Relaxed surfaces of AlOBr (Pca21)

Miller indices refer to the conventional cell with roughly a = 5.5 Å, b = 8.7 Å, c = 4.9 Å. A slab's termination, or an adsorbate's site, needn't be the most stable one. Unless it was free, the lattice is the bulk crystal's, which may come from another functional.

A (010) slab (8 Al, 8 Br and 8 O atoms), relaxed in r2SCAN+rVV10:
24
Lattice="4.9557 0 0 0 5.571 0 0 0 28.3333" pbc="T T F"
Br 1.944 0.024 6.956
Br 4.422 2.762 6.956
Al 4.951 3.295 9.053
Al 2.473 5.061 9.053
O 1.708 3.498 9.536
O 4.186 4.858 9.536
O 1.709 0.711 10.144
O 4.187 2.074 10.144
Al 4.952 0.51 10.627
Al 2.474 2.276 10.627
Br 1.943 2.811 12.724
Br 4.421 5.546 12.724
Br 1.943 0.025 15.609
Br 4.421 2.76 15.609
Al 4.952 3.295 17.707
Al 2.474 5.061 17.707
O 1.709 3.497 18.189
O 4.187 4.86 18.189
O 1.708 0.713 18.798
O 4.186 2.073 18.798
Al 4.951 0.51 19.281
Al 2.473 2.276 19.281
Br 1.944 2.809 21.378
Br 4.422 5.547 21.378
